Crystal record: Sr3CaO12 (C2)

This crystal was derived from SrO3 (Aea2; itself a constructed crystal) by replacing 25% of the Sr by Ca in an ordered pattern.

Method
We optimised the atoms and lattice with plane-wave HSE06 in VASP, keeping the symmetry. For comparison we relaxed it with r2SCAN (VASP), the machine-learned potential MACE-MPA-0 and PBEsol (GPAW).

Computing times, on virtual CPUs of a shared Intel Xeon server
Method | k-points | One run
HSE06 (VASP) | 2×2×2 | not given
PBEsol (GPAW) | 5×5×5 | 5 min on 8 CPUs
r2SCAN (VASP) | 5×5×5 | not given
MACE-MPA-0 | n/a | under 1 s on 1 CPU
One run is the wall time to compute the 16-atom cell from scratch, at fixed geometry with those k-points, plus any analysis of its bands, orbitals and charges, which differs between methods. Semilocal runs correct the energies, forces and stresses of HSE06 (VASP) for a coarse k-mesh, and a single run's time leaves them out.

The HSE06 k-mesh is coarse, which can put its gap about 0.1 eV off.

Properties
Property | HSE06 | r2SCAN | MACE-MPA-0 | PBEsol
Band gap (eV) | 4.66 | 2.86 | n/a | 2.36
Formation energy (eV/atom) | −1.431 | −1.561 | −1.596 | −1.472
Volume per atom (Å³) | 13.94 | 13.80 | 14.22 | 13.60
Bulk modulus (GPa) | n/a | n/a | 64 | n/a
Harmonic-mean electron mass (m_e) | n/a | 1.401 | n/a | n/a
Harmonic-mean hole mass (m_e) | n/a | 2.21 | n/a | n/a

In HSE06 the gap is direct in this ordered cell; the valence edge is mainly O p.

Stability
At 0 K, MACE-MPA-0 finds no imaginary vibration in a supercell of 64 atoms.

Structure
The crystal is monoclinic, C2 (No. 5), with a = 13.579 Å, b = 5.920 Å, c = 6.235 Å, β = 117.1°. Its sites are O 2a (0, 0.488, 0), 2b (0, 0.968, 1/2), 4c (0.2473, 0.971, 0.245), 4c (0.4350, 0.133, 0.070), 4c (0.0580, 0.110, 0.409), 4c (0.3121, 0.114, 0.446), 4c (0.1765, 0.113, 0.049); Ca 2a (0, 0.995, 0); Sr 2b (0, 0.499, 1/2), 4c (0.2472, 0.001, 0.750).